Relaxed point defects in Sn2NaK3O6 (C2/m)

Each is one defect in a periodic cell, named by the atoms that it adds and removes. Nearby atoms may have rearranged, and its site needn't be the most stable one. Unless it was free, the lattice is the bulk crystal's, which may come from another functional.

One O vacancy (K15Na5O29Sn10, charge +2), loosely relaxed in r2SCAN:
59
Lattice="-7.5468 0 6.119 0 9.7989 0 -6.5915 4.8995 -6.1257" pbc="T T T"
O -5.541 7.951 -4.953
O -5.543 11.643 -4.949
K -7.464 4.9 -3.091
K -4.69 3.336 -2.989
K -4.688 6.468 -2.987
K -7.574 8.302 -3.034
K -10.372 9.8 -3.049
K -4.715 9.8 -3.031
K -7.574 11.298 -3.031
O -6.689 3.079 -1.156
O -9.183 4.9 -1.172
O -6.691 6.726 -1.156
O -3.626 4.9 -1.131
O -12.39 6.726 -1.115
O -9.534 7.99 -1.144
O -3.848 8.007 -1.124
O -12.079 9.8 -1.065
O -6.401 9.798 -1.099
O -9.537 11.614 -1.141
O -3.851 11.597 -1.123
O -12.387 12.877 -1.118
Na -11.22 4.9 -0.149
Sn -8.469 3.26 -0.022
Sn -2.891 3.288 -0.005
Na -5.688 4.901 -0.004
Na -0.018 4.9 0.008
Sn -8.472 6.543 -0.024
Sn -2.899 6.513 -0.003
Sn -11.27 8.169 0.003
Sn -5.66 8.169 0.009
Na -8.471 9.8 -0.002
Na -2.809 9.799 0.039
Sn -11.275 11.432 0.004
Sn -5.664 11.428 0.008
O -1.727 1.85 1.111
O -10.293 3.113 1.114
O -4.62 3.087 1.138
O -7.749 4.902 1.08
O -2.096 4.901 1.081
O -10.296 6.684 1.115
O -4.623 6.71 1.144
O -1.724 7.946 1.107
O -7.444 7.978 1.136
O -10.563 9.8 1.132
O -4.914 9.8 1.129
O -7.447 11.618 1.136
K -3.761 1.531 3.044
K -6.57 3.404 3.01
K -9.458 4.901 3.003
K -6.569 6.397 3.012
K -9.417 8.273 3.011
K -3.759 8.27 3.04
K -9.417 11.327 3.012
K -6.635 9.8 3.066
O -8.657 3.172 4.898
O -8.658 6.634 4.902
O -8.05 9.799 5.369
Sn -7.6 1.889 6.019
Sn -7.592 7.914 6.023

One O vacancy (K15Na5O29Sn10, charge +1, atomic moments summing to 0.6 μB), loosely relaxed in r2SCAN:
59
Lattice="-7.5468 0 6.119 0 9.7989 0 -6.5915 4.8995 -6.1257" pbc="T T T"
O -5.538 7.982 -4.967
O -5.54 11.616 -4.965
K -7.49 4.901 -3.094
K -7.557 8.294 -3.05
K -10.365 9.8 -3.059
K -4.695 3.353 -3.022
K -4.694 6.452 -3.022
K -4.704 9.801 -3.043
K -7.555 11.307 -3.049
O -6.696 3.086 -1.155
O -9.2 4.9 -1.151
O -6.698 6.719 -1.154
O -3.593 4.9 -1.121
O -12.369 6.717 -1.131
O -9.533 7.987 -1.141
O -3.864 7.993 -1.135
O -12.061 9.8 -1.092
O -6.404 9.799 -1.109
O -9.535 11.616 -1.14
O -3.866 11.61 -1.132
O -12.367 12.887 -1.132
Na -11.253 4.901 -0.098
Sn -8.473 3.261 -0.015
Sn -2.859 3.271 0.002
Na -5.673 4.901 -0.006
Na -0.004 4.9 0.002
Sn -8.476 6.541 -0.015
Sn -2.864 6.529 0.002
Sn -11.29 8.163 0.003
Sn -5.66 8.165 -0.001
Na -8.476 9.8 -0.004
Na -2.828 9.801 0.013
Sn -11.294 11.438 0.003
Sn -5.663 11.434 -0.002
O -1.773 1.827 1.139
O -10.278 3.108 1.122
O -4.617 3.087 1.134
O -7.742 4.901 1.091
O -2.09 4.901 1.092
O -10.28 6.689 1.124
O -4.62 6.71 1.136
O -7.438 7.979 1.133
O -1.772 7.971 1.135
O -10.558 9.8 1.116
O -4.911 9.8 1.112
O -7.441 11.617 1.134
K -3.769 1.527 3.05
K -6.583 3.39 3.034
K -9.424 4.9 3.046
K -6.581 6.411 3.036
K -9.419 8.273 3.033
K -3.768 8.274 3.047
K -9.418 11.326 3.033
K -6.61 9.8 3.05
O -8.609 3.109 4.965
O -8.611 6.693 4.965
O -8.232 9.798 5.107
Sn -7.573 1.737 6.09
Sn -7.571 8.061 6.088

One Na vacancy (K15Na4O30Sn10, charge -1), loosely relaxed in r2SCAN:
59
Lattice="-7.5468 0 6.119 0 9.7989 0 -6.5915 4.8995 -6.1257" pbc="T T T"
O -5.853 4.899 -5.025
O -5.502 7.912 -4.953
O -5.506 11.683 -4.953
K -4.686 3.401 -3.052
K -7.535 4.9 -3.069
K -7.503 8.295 -3.117
K -4.771 9.799 -3.121
K -7.502 11.304 -3.115
K -4.686 6.399 -3.049
O -12.355 6.712 -1.162
O -12.356 12.888 -1.16
O -6.711 3.085 -1.145
O -9.232 4.899 -1.121
O -3.571 4.901 -1.122
O -6.713 6.717 -1.144
O -9.528 7.985 -1.143
O -3.883 7.988 -1.14
O -11.999 9.798 -1.135
O -6.406 9.8 -1.102
O -9.531 11.618 -1.14
O -3.882 11.615 -1.139
Sn -0.001 1.661 -0.001
Sn -8.491 3.259 -0.004
Sn -2.799 3.275 0.001
Na -11.314 4.901 0.005
Na -5.644 4.9 0.01
Sn -8.495 6.542 -0.004
Sn -2.798 6.528 -0.001
Sn -0.004 8.138 0
Sn -11.335 8.166 -0.007
Sn -5.646 8.153 -0.003
Na -8.494 9.799 -0.016
Na -2.823 9.799 -0.012
Sn -11.339 11.429 -0.005
Sn -5.647 11.446 -0.003
O -10.254 3.086 1.134
O -4.606 3.082 1.135
O -7.731 4.901 1.1
O -2.135 4.902 1.133
O -10.255 6.709 1.137
O -4.606 6.715 1.134
O -7.429 7.979 1.137
O -10.57 9.798 1.113
O -4.909 9.799 1.11
O -7.429 11.615 1.137
O -1.783 1.812 1.154
O -1.785 7.986 1.157
K -9.453 8.3 3.044
K -9.453 11.297 3.045
K -3.773 1.529 3.059
K -6.636 3.395 3.11
K -9.368 4.9 3.115
K -3.773 4.9 3.059
K -6.634 6.404 3.112
K -3.776 8.27 3.059
K -6.605 9.799 3.062
O -8.635 3.017 4.946
O -8.635 6.785 4.943
O -8.286 9.8 5.016

One Sn vacancy (K15Na5O30Sn9, charge -4), loosely relaxed in r2SCAN:
59
Lattice="-7.5468 0 6.119 0 9.7989 0 -6.5915 4.8995 -6.1257" pbc="T T T"
O -5.528 11.495 -5.02
O -5.743 4.535 -4.845
O -5.258 8.248 -4.776
K -7.612 5.032 -3.284
K -4.811 6.352 -3.213
K -7.359 8.274 -3.245
K -7.474 11.331 -3.103
K -4.611 3.272 -3.018
K -4.57 9.881 -3.011
O -12.064 6.825 -1.302
O -9.195 4.883 -1.152
O -6.695 6.721 -1.162
O -12.03 9.847 -1.155
O -9.494 11.619 -1.172
O -12.288 12.86 -1.171
O -6.716 3.076 -1.147
O -3.698 4.952 -1.074
O -9.41 8.046 -1.141
O -3.909 7.975 -1.149
O -6.39 9.808 -1.107
O -3.915 11.561 -1.085
Sn -8.483 6.553 -0.054
Sn -8.481 3.26 -0.013
Sn -2.799 3.255 -0.001
Na -5.69 4.906 -0.007
Na -11.459 4.981 -0.022
Sn -2.841 6.525 -0.007
Sn -11.336 8.155 -0.009
Sn -5.651 8.159 0.002
Na -8.447 9.807 -0.004
Na -2.674 9.88 0.012
Sn -11.299 11.427 -0.005
Sn -5.657 11.451 0.042
O -10.225 3.072 1.137
O -4.725 3.142 1.129
O -7.746 4.909 1.096
O -2.106 4.947 1.145
O -10.222 6.661 1.075
O -7.419 7.971 1.134
O -4.943 9.783 1.143
O -10.439 9.852 1.062
O -4.643 6.715 1.163
O -1.847 7.955 1.159
O -7.442 11.617 1.153
O -2.075 1.922 1.293
K -9.565 4.982 3.001
K -9.523 8.169 3.005
K -3.773 1.545 3.059
K -3.771 4.774 3.059
K -6.658 6.433 3.093
K -3.773 8.277 3.057
K -6.777 3.377 3.233
K -9.328 11.25 3.204
K -6.525 9.936 3.276
O -8.878 3.349 4.765
O -8.393 9.434 4.833
O -8.609 6.598 5.011
Na -7.546 4.722 6.117
Sn -7.544 8.153 6.116

One Sn vacancy (K15Na5O30Sn9, charge -3, atomic moments summing to 0.8 μB), loosely relaxed in r2SCAN:
59
Lattice="-7.5468 0 6.119 0 9.7989 0 -6.5915 4.8995 -6.1257" pbc="T T T"
O -5.53 11.508 -5.007
O -5.753 4.548 -4.876
O -5.269 8.237 -4.82
K -7.606 5.007 -3.256
K -4.8 6.364 -3.197
K -7.372 8.278 -3.228
K -7.494 11.326 -3.089
K -4.635 3.284 -3.015
K -4.58 9.867 -3.004
O -12.062 6.814 -1.281
O -6.697 6.721 -1.167
O -3.905 7.974 -1.155
O -9.5 11.623 -1.163
O -12.302 12.853 -1.162
O -6.717 3.079 -1.146
O -9.199 4.889 -1.146
O -3.69 4.946 -1.088
O -9.42 8.044 -1.145
O -12.024 9.839 -1.143
O -6.392 9.807 -1.11
O -3.918 11.573 -1.089
Sn -8.48 3.263 -0.008
Sn -2.839 3.27 0.002
Na -5.692 4.908 -0.007
Na -11.434 4.969 -0.02
Sn -2.847 6.528 -0.011
Sn -8.475 6.55 -0.049
Sn -11.291 8.173 -0.014
Sn -5.653 8.16 -0.002
Na -8.444 9.809 -0.003
Na -2.698 9.867 0.007
Sn -11.292 11.432 0
Sn -5.666 11.448 0.038
O -10.231 3.074 1.143
O -4.712 3.139 1.133
O -7.745 4.909 1.1
O -2.112 4.937 1.133
O -10.222 6.674 1.082
O -1.833 7.948 1.148
O -7.418 7.974 1.133
O -10.447 9.847 1.075
O -4.939 9.788 1.137
O -4.637 6.718 1.154
O -7.442 11.618 1.157
O -2.072 1.911 1.279
K -9.551 4.968 2.999
K -9.495 8.179 3.006
K -3.774 1.563 3.06
K -3.772 4.814 3.057
K -6.637 6.426 3.078
K -3.773 8.281 3.056
K -6.766 3.375 3.221
K -6.531 9.914 3.25
K -9.339 11.256 3.186
O -8.871 3.325 4.803
O -8.384 9.453 4.859
O -8.608 6.602 4.999
Na -7.548 4.732 6.114
Sn -7.549 8.116 6.108

One interstitial O atom (K15Na5O31Sn10, charge -2), loosely relaxed in r2SCAN:
61
Lattice="-7.5468 0 6.119 0 9.7989 0 -6.5915 4.8995 -6.1257" pbc="T T T"
O -5.861 4.874 -5.061
O -5.901 8.017 -5.111
O -5.543 11.674 -5.031
K -4.651 3.395 -3.101
K -7.529 4.892 -3.132
K -7.467 8.26 -3.08
K -4.775 10.109 -3.07
K -7.539 11.309 -3.065
K -4.859 6.308 -2.96
K -10.385 6.475 -2.971
K -10.349 9.733 -2.961
O -9.494 11.678 -1.25
O -6.663 3.073 -1.165
O -9.153 4.864 -1.211
O -12.384 12.908 -1.226
O -3.899 1.841 -1.111
O -3.578 4.885 -1.07
O -12.349 6.711 -1.084
O -6.683 6.697 -1.128
O -9.519 8.015 -1.071
O -12.092 9.79 -1.065
O -6.393 9.792 -1.076
O -3.87 7.967 -0.994
Na -11.31 4.898 -0.058
Sn -8.45 6.517 -0.054
Sn -11.301 11.477 -0.093
Sn -2.836 3.247 0.022
Sn -8.467 3.267 -0.038
Na -5.639 4.88 0.021
Sn -2.843 6.521 0.049
Sn -5.631 8.15 0.028
Na -8.458 9.8 -0.046
Na -2.852 9.79 -0.029
Sn -5.655 11.444 0.021
Sn -11.321 8.158 0.349
O -10.111 6.424 1.016
O -10.399 10.055 0.968
O -1.865 1.762 1.13
O -10.255 3.145 1.065
O -7.667 4.847 1.08
O -7.36 7.972 1.136
O -4.904 9.823 1.143
O -7.431 11.618 1.131
O -4.622 3.088 1.174
O -2.096 4.886 1.152
O -4.616 6.657 1.22
O -1.775 7.981 1.164
O -11.344 8.16 2.327
K -9.462 4.946 3.022
K -6.587 6.362 3.04
K -9.149 8.208 3.024
K -3.775 8.322 3.019
K -9.468 11.27 3.001
K -6.621 3.359 3.135
K -6.595 9.845 3.067
O -8.703 3.058 4.895
O -8.605 6.678 5.028
O -8.328 9.788 4.991
Sn -7.596 1.632 6.066
Na -7.575 4.907 6.081
Sn -7.56 8.157 6.103

One interstitial O atom (K15Na5O31Sn10, charge -1, atomic moments summing to 0.9 μB), loosely relaxed in r2SCAN:
61
Lattice="-7.5468 0 6.119 0 9.7989 0 -6.5915 4.8995 -6.1257" pbc="T T T"
O -5.848 4.873 -5.04
O -5.506 11.643 -5.028
O -6.24 8.052 -4.898
K -4.654 3.358 -3.092
K -7.563 4.894 -3.134
K -4.708 10.008 -3.052
K -7.497 11.297 -3.088
K -10.34 13.204 -3.081
K -10.401 6.432 -3.013
K -4.883 6.232 -2.872
K -7.655 8.284 -2.943
O -6.655 3.081 -1.168
O -9.153 4.886 -1.153
O -9.477 11.652 -1.205
O -12.327 12.906 -1.185
O -3.877 1.837 -1.126
O -3.548 4.881 -1.085
O -6.658 6.702 -1.106
O -9.469 7.998 -1.142
O -3.861 7.972 -1.092
O -12.027 9.785 -1.062
O -6.361 9.799 -1.085
O -12.355 6.787 -0.997
Sn -0.068 1.625 0.019
Sn -2.814 3.247 0.029
Sn -8.434 3.264 -0.028
Na -11.278 4.945 0.02
Na -5.605 4.879 0.029
Sn -8.373 6.497 -0.006
Sn -2.815 6.533 0.014
Sn -5.611 8.168 0.027
Na -8.397 9.816 -0.025
Na -2.836 9.779 -0.028
Sn -11.253 11.474 -0.038
Sn -5.626 11.452 0.012
Sn -11.138 8.186 0.051
O -10.355 9.97 1.023
O -1.923 1.719 1.13
O -10.221 3.134 1.097
O -7.63 4.838 1.106
O -2.101 4.913 1.13
O -10.022 6.57 1.082
O -1.749 7.973 1.134
O -4.883 9.816 1.135
O -7.399 11.618 1.131
O -4.608 3.095 1.168
O -4.59 6.705 1.176
O -7.363 7.995 1.153
O -11.875 7.999 1.85
K -9.421 4.91 3.034
K -9.555 8.252 3.03
K -9.396 11.323 3.024
K -6.601 3.355 3.126
K -3.789 4.916 3.07
K -6.611 6.407 3.07
K -6.616 9.793 3.053
O -8.652 3.06 4.939
O -8.587 6.713 4.968
O -8.296 9.788 4.99
Na -7.548 4.923 6.101
Sn -7.526 8.153 6.088

One interstitial K atom (K16Na5O30Sn10, charge +1), loosely relaxed in r2SCAN:
61
Lattice="-7.5468 0 6.119 0 9.7989 0 -6.5915 4.8995 -6.1257" pbc="T T T"
Sn -6.639 6.579 -6.083
Na -6.588 9.824 -6.083
Sn -6.634 13.07 -6.08
O -6.097 4.927 -4.895
O -5.531 7.981 -4.949
O -5.532 11.663 -4.949
K -4.714 9.824 -3.056
K -7.619 4.923 -2.953
K -7.524 8.324 -3.05
K -10.383 9.821 -3.043
K -7.526 11.322 -3.045
K -4.801 3.36 -2.934
K -4.8 6.487 -2.933
Na -11.422 4.927 -1.569
O -9.55 7.994 -1.156
O -9.55 11.652 -1.155
O -3.879 1.821 -1.098
O -6.719 3.109 -1.13
O -3.588 4.924 -1.126
O -6.723 6.742 -1.129
O -12.382 6.754 -1.091
O -3.877 8.031 -1.101
O -12.077 9.824 -1.09
O -6.379 9.822 -1.074
O -12.379 12.896 -1.092
O -9.313 4.922 -1.048
Sn -8.47 3.249 0.02
Sn -2.843 3.301 0.008
Na -5.688 4.925 0.027
Sn -2.845 6.547 0.009
Sn -8.476 6.595 0.02
Sn -11.302 8.213 0.024
Sn -5.648 8.182 0.024
Na -8.502 9.822 -0.013
Na -2.826 9.823 0.029
Sn -11.304 11.431 0.024
Sn -5.653 11.463 0.023
K -11.291 4.92 0.836
O -4.634 3.148 1.125
O -7.779 4.923 1.111
O -2.101 4.924 1.122
O -4.634 6.696 1.126
O -7.413 8.014 1.135
O -10.564 9.822 1.121
O -7.414 11.627 1.138
O -1.813 1.869 1.154
O -10.14 6.951 1.236
O -1.81 7.976 1.153
O -4.908 9.824 1.194
O -10.136 12.689 1.234
K -3.653 1.669 2.918
K -3.656 8.176 2.918
K -6.87 9.819 2.855
K -6.598 3.388 3.076
K -6.596 6.459 3.075
K -9.305 4.925 3.193
K -9.48 8.338 3.175
K -9.476 11.308 3.178
O -8.599 3.124 5.011
O -8.599 6.729 5.013
O -8.263 9.823 5.032

One interstitial Na atom (K15Na6O30Sn10, charge +1), loosely relaxed in r2SCAN:
61
Lattice="-7.5468 0 6.119 0 9.7989 0 -6.5915 4.8995 -6.1257" pbc="T T T"
Sn -6.612 6.575 -6.101
Na -6.594 9.814 -6.083
Sn -6.609 13.064 -6.097
O -5.846 4.921 -4.993
O -5.537 7.989 -4.959
O -5.542 11.645 -4.956
K -4.716 9.82 -3.05
K -7.548 4.921 -3.042
K -7.546 8.316 -3.049
K -10.382 9.819 -3.042
K -7.546 11.325 -3.046
K -4.797 3.346 -2.939
K -4.795 6.495 -2.934
O -3.879 1.819 -1.103
O -6.72 3.107 -1.128
Na -11.412 4.915 -1.122
O -9.26 4.923 -1.093
O -3.585 4.918 -1.119
O -6.723 6.739 -1.127
O -12.396 6.785 -1.143
O -9.555 7.991 -1.137
O -3.876 8.029 -1.103
O -12.078 9.816 -1.092
O -6.403 9.82 -1.088
O -9.561 11.656 -1.132
O -12.4 12.851 -1.146
Sn -8.483 3.268 0.008
Sn -2.837 3.283 0.014
Na -5.676 4.922 0.022
Sn -8.488 6.576 0.01
Sn -2.844 6.556 0.012
Sn -11.317 8.198 0.013
Sn -5.662 8.184 0.016
Na -8.503 9.82 -0.015
Na -2.829 9.823 0.009
Sn -11.326 11.438 0.014
Sn -5.665 11.457 0.017
O -4.627 3.125 1.132
Na -11.234 4.925 1.054
O -7.779 4.922 1.11
O -2.102 4.921 1.121
O -4.629 6.713 1.135
O -7.444 8.007 1.141
O -10.564 9.821 1.119
O -7.449 11.629 1.14
O -1.784 1.836 1.16
O -10.246 3.052 1.172
O -10.244 6.791 1.18
O -1.785 8.001 1.157
O -4.921 9.82 1.157
K -6.781 9.821 2.92
K -3.699 1.605 2.961
K -6.591 3.398 3.049
K -3.697 8.238 2.956
K -6.591 6.438 3.051
K -9.464 8.303 3.108
K -9.464 11.34 3.105
K -9.288 4.92 3.217
O -8.604 3.109 5.007
O -8.606 6.734 5.011
O -8.27 9.819 5.042

One interstitial Sn atom (K15Na5O30Sn11, charge +4), loosely relaxed in r2SCAN:
61
Lattice="-7.5468 0 6.119 0 9.7989 0 -6.5915 4.8995 -6.1257" pbc="T T T"
Sn -6.62 6.586 -6.092
Na -6.601 9.819 -6.08
Sn -6.621 13.052 -6.091
O -5.611 4.921 -4.99
O -5.496 7.971 -4.995
O -5.499 11.665 -4.999
K -10.057 6.679 -3.143
K -10.072 12.962 -3.145
K -7.505 4.917 -3.017
K -7.431 8.345 -3.038
K -10.356 9.818 -3.028
K -7.44 11.292 -3.03
K -4.781 3.377 -2.884
K -4.78 6.458 -2.881
K -4.708 9.82 -2.94
O -6.74 3.113 -1.116
O -3.541 4.919 -1.081
O -6.742 6.727 -1.116
O -12.049 9.819 -1.054
O -3.879 1.809 -1.015
O -9.563 4.919 -1.048
O -12.211 6.487 -1.009
O -9.563 7.999 -0.998
O -3.877 8.032 -1.018
O -6.372 9.817 -0.96
O -9.564 11.642 -1
O -12.21 13.157 -1.009
Sn -8.447 3.265 0.021
Sn -2.824 3.297 0.046
Sn -2.828 6.541 0.048
Sn -8.45 6.571 0.018
Na -8.486 9.819 -0.031
Na -5.645 4.917 0.059
Sn -11.302 8.225 0.069
Sn -5.65 8.165 0.107
Na -2.839 9.817 0.089
Sn -11.302 11.41 0.072
Sn -5.654 11.47 0.108
Sn -11.303 4.919 0.191
O -7.799 4.919 1.054
O -1.712 1.837 1.189
O -4.616 3.132 1.189
O -10.388 3.326 1.152
O -2.067 4.919 1.157
O -10.386 6.509 1.152
O -4.619 6.697 1.189
O -7.489 7.926 1.182
O -1.713 7.996 1.191
O -10.536 9.818 1.207
O -7.492 11.704 1.183
O -5.019 9.817 1.375
K -7.374 9.814 2.716
K -6.543 3.356 3.127
K -6.539 6.487 3.131
K -9.281 4.92 3.201
K -9.647 8.142 3.151
K -9.644 11.495 3.154
Na -5.129 9.829 3.62
O -8.548 3.099 5.018
O -8.553 6.745 5.018
O -8.248 9.819 5.121

One interstitial Sn atom (K15Na5O30Sn11, charge +2), loosely relaxed in r2SCAN:
61
Lattice="-7.5468 0 6.119 0 9.7989 0 -6.5915 4.8995 -6.1257" pbc="T T T"
Sn -6.632 6.576 -6.083
Na -6.592 9.819 -6.082
Sn -6.628 13.061 -6.078
O -5.514 7.982 -4.964
O -5.516 11.648 -4.964
O -6.011 4.92 -4.907
K -10.142 6.659 -3.174
K -10.15 12.98 -3.174
K -7.61 4.919 -2.957
K -7.466 8.333 -3.043
K -10.371 9.817 -3.035
K -4.718 9.819 -3.016
K -7.471 11.304 -3.039
K -4.79 3.368 -2.918
K -4.788 6.467 -2.914
O -6.716 3.106 -1.124
O -3.561 4.919 -1.096
O -12.315 6.671 -1.058
O -6.718 6.736 -1.122
O -9.533 8.02 -1.096
O -12.069 9.818 -1.084
O -9.535 11.621 -1.098
O -12.31 12.973 -1.057
O -3.877 1.807 -1.045
O -9.469 4.919 -1.03
O -3.875 8.035 -1.048
O -6.349 9.817 -0.998
Sn -8.446 3.239 0.012
Sn -2.826 3.301 0.032
Na -5.664 4.919 0.033
Sn -2.832 6.539 0.033
Sn -8.448 6.598 0.012
Sn -11.302 8.223 0.035
Na -8.486 9.82 -0.025
Sn -11.305 11.412 0.036
Sn -5.632 8.173 0.082
Na -2.829 9.816 0.084
Sn -5.637 11.463 0.082
Sn -11.243 4.914 0.565
O -7.783 4.919 1.063
O -2.079 4.92 1.147
O -1.777 1.864 1.171
O -4.626 3.151 1.155
O -4.629 6.682 1.158
O -10.191 6.821 1.203
O -7.431 7.976 1.152
O -1.776 7.969 1.171
O -10.542 9.818 1.154
O -7.432 11.659 1.152
O -10.19 12.81 1.199
O -4.955 9.819 1.357
K -7.143 9.818 2.765
K -6.586 3.376 3.097
K -6.584 6.463 3.1
K -9.29 4.923 3.194
K -9.568 8.272 3.191
K -9.567 11.368 3.196
Na -5.001 0.027 4
O -8.579 3.113 5.016
O -8.581 6.731 5.018
O -8.274 9.816 5.056

One interstitial Sn atom (K15Na5O30Sn11, charge +3, atomic moments summing to 0.8 μB), loosely relaxed in r2SCAN:
61
Lattice="-7.5468 0 6.119 0 9.7989 0 -6.5915 4.8995 -6.1257" pbc="T T T"
Sn -6.626 6.588 -6.087
Na -6.596 9.817 -6.076
Sn -6.622 13.05 -6.088
O -5.684 4.919 -4.973
O -5.507 7.979 -4.98
O -5.509 11.653 -4.981
K -10.084 6.667 -3.138
K -10.089 12.971 -3.139
K -7.514 4.919 -3.008
K -7.446 8.34 -3.033
K -10.359 9.818 -3.023
K -4.716 9.82 -2.962
K -7.449 11.297 -3.027
K -4.771 3.376 -2.9
K -4.771 6.462 -2.897
O -6.715 3.111 -1.119
O -9.517 4.921 -1.058
O -3.547 4.918 -1.079
O -6.718 6.73 -1.118
O -12.054 9.818 -1.059
O -3.876 1.806 -1.018
O -12.236 6.529 -1.02
O -9.544 8.01 -1.025
O -3.876 8.035 -1.019
O -6.365 9.818 -0.967
O -9.544 11.631 -1.025
O -12.233 13.116 -1.021
Sn -8.44 3.267 0.012
Sn -8.443 6.573 0.013
Na -8.484 9.817 -0.038
Sn -2.823 3.298 0.051
Na -5.644 4.917 0.054
Sn -2.828 6.54 0.051
Sn -11.298 8.224 0.066
Sn -5.644 8.166 0.104
Na -2.835 9.816 0.089
Sn -11.302 11.412 0.065
Sn -5.646 11.469 0.104
Sn -11.299 4.919 0.234
O -7.777 4.919 1.062
O -1.733 1.839 1.192
O -4.615 3.138 1.187
O -10.344 3.267 1.161
O -2.069 4.919 1.162
O -10.346 6.567 1.165
O -4.617 6.695 1.189
O -7.471 7.932 1.176
O -1.731 7.994 1.19
O -10.523 9.819 1.204
O -7.473 11.701 1.173
O -5.016 9.819 1.385
K -7.37 9.818 2.704
K -6.553 3.362 3.123
K -6.551 6.476 3.126
K -9.29 4.92 3.188
K -9.638 8.161 3.167
K -9.637 11.478 3.168
Na -5.155 9.825 3.663
O -8.563 3.108 5.02
O -8.565 6.733 5.022
O -8.264 9.819 5.105

O in place of one K atom (K14Na5O31Sn10, charge +1), loosely relaxed in r2SCAN:
60
Lattice="-7.5468 0 6.119 0 9.7989 0 -6.5915 4.8995 -6.1257" pbc="T T T"
O -5.883 4.903 -5.018
O -5.545 11.6 -5.014
O -6.112 8.116 -4.845
O -7.227 8.665 -4.017
K -4.764 3.411 -3.056
K -10.215 6.47 -3.088
K -4.892 6.537 -3.082
K -10.172 9.744 -3.073
K -4.86 9.782 -3.076
K -7.552 5 -3.02
K -7.521 11.225 -3
K -10.33 13.203 -3.047
O -3.919 8.037 -1.21
O -3.947 11.607 -1.183
O -6.718 3.117 -1.107
O -9.248 4.924 -1.068
O -6.667 6.69 -1.072
O -9.456 7.993 -1.144
O -11.997 9.799 -1.144
O -9.535 11.625 -1.111
O -12.363 12.907 -1.147
O -6.425 9.831 -1.047
O -3.423 4.908 -0.851
O -12.446 6.859 -0.892
Sn -2.869 6.718 -0.083
Sn -11.146 8.221 -0.081
Na -2.909 9.761 -0.07
Sn -0.149 1.547 -0.014
Sn -2.843 3.096 -0.008
Sn -8.491 3.281 0.026
Na -11.323 4.938 0.033
Sn -8.447 6.54 0.008
Sn -5.709 8.195 -0.005
Na -8.457 9.82 -0.024
Sn -5.696 11.446 0.023
Sn -11.306 11.48 -0.008
Sn -14.124 13.032 -0.004
Na -5.634 4.902 0.061
O -1.9 1.601 1.046
O -4.543 6.746 1.132
O -10.314 6.764 1.144
O -10.619 9.796 1.123
O -4.904 9.801 1.122
O -10.288 3.105 1.151
O -4.588 3.074 1.15
O -7.756 4.914 1.162
O -1.768 7.934 1.151
O -7.448 8 1.169
O -7.455 11.63 1.173
O -1.65 4.448 1.277
K -6.527 6.424 3.029
K -9.406 8.285 3.024
K -9.481 11.282 3.018
K -6.593 3.366 3.081
K -9.516 4.911 3.059
K -6.559 9.844 3.08
O -8.647 3.012 4.944
O -8.622 6.708 4.976
O -8.307 9.725 4.975
Na -7.515 4.931 5.926

O in place of one K atom (K14Na5O31Sn10, charge +3), loosely relaxed in r2SCAN:
60
Lattice="-7.5468 0 6.119 0 9.7989 0 -6.5915 4.8995 -6.1257" pbc="T T T"
Na -6.591 9.808 -6.111
O -5.552 7.96 -5.065
O -5.862 4.913 -5.006
O -5.536 11.603 -4.995
O -8.194 6.892 -4.579
O -7.561 7.807 -3.675
K -4.699 3.33 -3.063
K -7.548 4.64 -3.055
K -4.812 6.457 -3.07
K -4.869 9.701 -3.122
K -10.319 6.447 -2.964
K -10.161 9.683 -2.967
K -7.512 11.123 -3.037
K -10.344 13.13 -3.004
O -7.448 7.315 -2.481
O -3.887 8.026 -1.175
O -6.672 3.108 -1.081
O -9.205 4.892 -1.083
O -3.655 4.984 -1.143
O -12.284 6.726 -1.148
O -12.027 9.805 -1.117
O -9.501 11.591 -1.099
O -12.356 12.897 -1.127
O -3.816 1.844 -1.039
O -1.098 2.995 -0.986
O -9.522 7.941 -1.005
O -6.305 9.856 -0.991
Sn -14.015 6.49 -0.084
Sn -8.46 3.208 0.034
Sn -2.91 3.404 -0.049
Na -11.323 4.85 0.032
Sn -2.816 6.588 -0.027
Sn -11.308 8.216 0.023
Na -8.423 9.768 -0.033
Na -2.798 9.805 -0.036
Sn -11.294 11.447 0.01
Sn -14.128 13.03 -0.002
Sn -8.681 6.438 0.131
Sn -5.465 8.35 0.095
Sn -5.621 11.512 0.07
Na -5.632 4.893 0.158
O -7.297 7.776 0.813
O -2.097 4.933 1.034
O -10.243 3.09 1.146
O -7.731 4.905 1.125
O -4.598 6.763 1.094
O -1.774 7.981 1.124
O -10.557 9.799 1.138
O -4.546 3.129 1.204
O -10.359 6.713 1.233
O -4.792 9.892 1.226
O -7.402 11.605 1.196
K -6.537 6.436 3.048
K -6.579 3.406 3.083
K -9.418 4.865 3.109
K -9.441 8.309 3.086
K -6.602 9.785 3.074
K -9.471 11.324 3.085
O -8.596 6.727 4.958
O -8.303 9.82 5.043
